Relaxed structures from a DFT study of the gas-phase protolysis Rh(CH2CHCH2)3 + CH3CH(CH3)OH → Rh(CH3CH(CH3)O)(CH2CHCH2)2 + CH3CHCH2

They can include metastable forms and fragments. Learned potentials proposed many of the starting structures.

A free molecule (9 C, 17 H, 1 O and 1 Rh atoms, singlet), relaxed in ωB97X-D3(BJ):
28
pbc="F F F"
Rh 0.506 0.681 -0.639
C 2.486 -0.335 -0.947
H 2.122 -1.324 -0.653
H 3.011 -0.247 -1.903
C 2.566 0.705 -0.03
H 3.123 1.615 -0.275
C 1.622 0.709 1.061
H 1.403 -0.236 1.569
H 1.57 1.601 1.694
C 0.649 2.69 -1.394
H 1.529 3.32 -1.236
H 0.351 2.566 -2.443
C -0.33 2.612 -0.375
H -0.138 3.077 0.598
C -1.37 1.656 -0.501
H -2.043 1.472 0.341
H -1.808 1.47 -1.493
C -1.535 -3.055 -0.114
H -1.488 -3.246 -1.197
H -0.75 -3.658 0.373
H -2.517 -3.388 0.261
C -1.299 -1.57 0.168
H -2.119 -1.002 -0.323
C -1.366 -1.28 1.67
H -0.589 -1.858 2.199
H -2.347 -1.552 2.093
H -1.188 -0.21 1.865
O -0.052 -1.215 -0.37

The products' complex (12 C, 23 H, 1 O and 1 Rh atoms, singlet), relaxed in ωB97X-D3(BJ):
37
pbc="F F F"
Rh 0.308 0.724 0.524
C -1.238 -1.993 1.782
H -0.681 -2.016 2.73
H -2.128 -2.637 1.883
C -1.672 -0.605 1.428
H -2.293 -0.511 0.53
C -1.485 0.492 2.205
H -0.966 0.424 3.166
H -2.016 1.422 1.999
C -1.071 1.922 -0.671
H -2.019 1.864 -0.128
H -1.139 1.743 -1.746
C -0.016 2.712 -0.179
H 0.756 3.045 -0.88
C 0.234 2.773 1.224
H -0.595 2.912 1.92
H 1.162 3.259 1.542
C 2.267 0.846 -0.193
H 2.659 1.795 -0.573
H 2.331 -0.009 -0.87
C 2.339 0.613 1.218
H 2.649 1.418 1.891
C 1.685 -0.506 1.737
H 1.544 -0.581 2.819
H 1.598 -1.421 1.146
C -0.575 -2.584 -2.164
H -1.081 -2.696 -3.138
H 0.4 -3.095 -2.214
H -1.184 -3.087 -1.397
C -0.367 -1.111 -1.798
H -1.377 -0.641 -1.75
C 0.42 -0.394 -2.904
H -0.123 -0.404 -3.864
H 1.393 -0.891 -3.054
H 0.618 0.654 -2.629
O 0.275 -1.048 -0.56
H -0.611 -2.388 0.968
